Relaxed structures: Ge/Al0.5625Ga0.4375As on Al0.5625Ga0.4375As(110)

Each layer is strained to the substrate's lattice, and an alloy is one quasirandom cell.

Bulk Ge, strained in its (110) plane (Ge4), relaxed in r2SCAN+rVV10:
{"group": "Imma", "cell": {"a": 3.995, "b": 4.002, "c": 5.659}, "sites": [["Ge", "4e", 0, 0.25, 0.1249]]}

A superlattice of the two layers (Al18As32Ga14Ge64), relaxed in r2SCAN:
128
Lattice="8.003 0 0 0 11.318 0 0 0 31.9869" pbc="T T T"
Ge 0.005 0.024 1.033
Ge 3.997 0.025 1.031
Ge 2.002 4.273 0.967
Ge 6.001 4.273 0.967
Ge 0 5.683 1.032
Ge 4.003 5.684 1.029
Ge 2.002 9.927 0.956
Ge 6.001 9.936 0.968
Ge 4.003 1.506 2.986
Ge 8.002 1.506 2.986
Ge 2.001 2.919 3
Ge 6.002 2.92 3.001
Ge 0.002 7.167 2.986
Ge 3.999 7.167 2.985
Ge 2.001 8.585 2.997
Ge 6.002 8.578 2.999
Ge 0 0.079 4.983
Ge 4.002 0.079 4.982
Ge 2.001 4.324 5
Ge 6.002 4.326 5.001
Ge 0 5.739 4.982
Ge 4.001 5.739 4.982
Ge 2.001 9.982 5.001
Ge 6.002 9.982 5
Ge 0 1.494 6.983
Ge 4.002 1.494 6.982
Ge 2.001 2.908 6.996
Ge 6.002 2.908 6.997
Ge 0 7.153 6.983
Ge 4.001 7.153 6.983
Ge 2.001 8.568 6.998
Ge 6.002 8.567 6.997
Ge 0 0.079 8.981
Ge 4.001 0.08 8.981
Ge 2 4.324 8.995
Ge 6.002 4.324 8.995
Ge 0 5.738 8.981
Ge 4.001 5.737 8.982
Ge 2.001 9.984 8.995
Ge 6.002 9.983 8.995
Ge 0 1.494 10.977
Ge 4.001 1.496 10.977
Ge 2 2.909 10.995
Ge 6.003 2.909 10.996
Ge 0 7.156 10.975
Ge 4.001 7.156 10.977
Ge 2.001 8.57 10.996
Ge 6.002 8.57 10.995
Ge 0 0.096 12.98
Ge 4.001 0.098 12.979
Ge 1.998 4.339 12.99
Ge 6.004 4.339 12.991
Ge 4.001 5.748 12.975
Ge 0 5.756 12.975
Ge 2.002 10 12.99
Ge 6.001 10 12.989
Ge 2.001 2.851 14.936
Ge 6.002 2.851 14.938
Ge 1.996 8.508 14.937
Ge 6.007 8.508 14.935
Ge 0 1.441 15.019
Ge 4.002 1.441 15.019
Ge 4.002 7.103 15.007
Ge 8.002 7.094 15.017
As 2.007 4.193 17.001
As 5.998 4.196 16.999
Al 0.002 5.615 16.984
Ga 4.001 5.635 16.953
As 2.001 9.849 17.005
As 6.003 9.847 17.004
Al 4.004 11.273 16.98
Al 8.002 11.277 16.983
As 0.003 1.336 19.007
As 4 1.329 19.005
Al 2.005 2.744 18.987
Ga 5.997 2.743 18.984
As 0 6.992 19.009
As 4.001 6.988 19.001
Al 2.003 8.397 18.989
Al 5.999 8.394 18.989
As 1.999 4.171 20.977
As 6.005 4.17 20.978
Al 0 5.584 21.001
Ga 4.004 5.577 20.996
As 1.999 9.829 20.978
As 6.005 9.829 20.977
Al 0 11.246 21
Ga 4.004 11.243 21.004
As 0 1.34 22.994
As 4.001 1.34 22.998
Ga 2.003 2.757 22.976
Ga 5.999 2.755 22.975
As 0.002 7 22.992
As 3.998 7 22.989
Al 2 8.417 22.978
Ga 5.999 8.412 22.977
As 1.999 4.169 24.976
As 6.005 4.17 24.972
Al 0.001 5.586 24.986
Ga 4.004 5.578 24.982
As 2.001 9.83 24.974
As 6.003 9.829 24.977
Al 4.004 11.238 24.989
Al 8.002 11.244 24.989
As 0.002 1.34 26.989
As 4 1.337 26.984
Al 2.003 2.752 26.973
Ga 5.999 2.751 26.969
As 0 6.997 26.989
As 4.001 6.998 26.983
Al 2.001 8.409 26.966
Al 6.001 8.406 26.97
As 1.997 4.162 28.964
As 6.005 4.157 28.965
Ga 4.005 5.564 28.976
Al 8.001 5.57 28.979
As 1.998 9.824 28.956
As 6.005 9.819 28.963
Ga 4.006 11.233 28.985
Al 8 11.235 28.983
As 0 1.371 30.964
As 4.001 1.372 30.964
Ga 2.001 2.808 31.011
Ga 6.001 2.805 31.011
As 4.006 7.026 30.956
As 7.997 7.026 30.959
Al 2 8.448 30.979
Ga 6 8.469 31.012
